Relaxed structures from a DFT study of the gas-phase addition CrO2Cl2 + H2O → CrO(OH)2Cl2

They can include metastable forms and fragments. Learned potentials proposed many of the starting structures.

A free molecule (2 Cl, 1 Cr, 2 H and 3 O atoms, singlet), relaxed in ωB97X-D3(BJ):
8
pbc="F F F"
Cr 0.153 -0.394 -0.122
Cl -0.32 1.1 1.563
Cl -0.01 -0.455 -2.274
O 1.581 0.6 -0.161
H 1.497 1.526 0.113
O -1.543 -0.7 0.114
H -2.098 0.028 0.435
O 0.74 -1.706 0.332
